Relaxed structures from a DFT study of gaseous ReO2(NMe2); name: (dimethylamido)dioxorhenium

They can include metastable forms and fragments. An ion may have rearranged or come apart. Learned potentials proposed many of the starting structures.

The neutral form of ReO2(NMe2) (2 C, 6 H, 1 N, 2 O and 1 Re atoms, singlet), relaxed in ωB97X-D3(BJ):
12
pbc="F F F"
Re -1.355 0.228 1.315
O -0.935 0.593 2.91
O -2.982 0.069 0.888
C -0.307 -0.31 -1.378
N -0.018 0.002 0.019
C 1.407 0.124 0.311
H -1.382 -0.39 -1.536
H 0.164 -1.26 -1.649
H 0.09 0.48 -2.022
H 1.914 -0.816 0.075
H 1.562 0.356 1.364
H 1.841 0.924 -0.297

The cation of ReO2(NMe2) (2 C, 6 H, 1 N, 2 O and 1 Re atoms, charge +1, doublet), relaxed in ωB97X-D3(BJ):
12
pbc="F F F"
Re -1.332 0.032 1.351
O -0.895 0.734 2.805
O -2.91 0.202 0.824
C -0.333 -0.329 -1.372
N -0.02 -0.122 0.053
C 1.408 0.117 0.333
H -1.403 -0.474 -1.516
H 0.207 -1.215 -1.714
H 0.003 0.544 -1.936
H 1.968 -0.764 0.012
H 1.571 0.287 1.397
H 1.737 0.987 -0.238

The anion of ReO2(NMe2) (2 C, 6 H, 1 N, 2 O and 1 Re atoms, charge -1, doublet), relaxed in ωB97X-D3(BJ):
12
pbc="F F F"
Re -1.418 0.23 1.393
O -1.604 -1.026 2.56
O -2.363 1.671 1.333
C -0.238 -0.616 -1.266
N -0.018 0.001 0.019
C 1.349 0.435 0.176
H -1.278 -0.933 -1.36
H 0.405 -1.504 -1.408
H -0.015 0.08 -2.095
H 2.057 -0.409 0.089
H 1.49 0.897 1.154
H 1.633 1.175 -0.596
